Relaxed structures: Im-3m Mo(110) on F-43m CdSe(110)

4 cells of Mo(110) on 1 of CdSe(110), with [1-10] along [1-10]; the film is strained by −3.0% and −3.0% in the plane and +2.1% along its normal. The learned potential PET-MAD placed the film on the substrate, for up to three pairs of terminations. DFT then relaxed up to 6 Å on each side of the interface, with the rest of the substrate held and the rest of the film rigid, and the same atoms of each slab alone.

The strained slab of Im-3m Mo(110) alone (Mo24), relaxed in r2SCAN+rVV10:
24
Lattice="4.3211 0 0 0 6.1109 0 0 0 25.6" pbc="T T F"
Mo 1.234 0.75 7.184
Mo 3.395 2.278 7.184
Mo 1.234 3.806 7.184
Mo 3.395 5.333 7.184
Mo 3.395 0.751 9.384
Mo 1.234 2.279 9.384
Mo 3.395 3.806 9.384
Mo 1.234 5.334 9.384
Mo 1.235 0.751 11.663
Mo 3.395 2.279 11.663
Mo 1.235 3.806 11.663
Mo 3.395 5.334 11.663
Mo 3.395 0.751 13.93
Mo 1.235 2.279 13.93
Mo 3.395 3.807 13.93
Mo 1.235 5.335 13.93
Mo 1.235 0.748 16.198
Mo 3.396 2.276 16.198
Mo 1.235 3.804 16.198
Mo 3.396 5.331 16.198
Mo 3.394 0.749 18.405
Mo 1.234 2.277 18.405
Mo 3.394 3.804 18.405
Mo 1.234 5.332 18.405
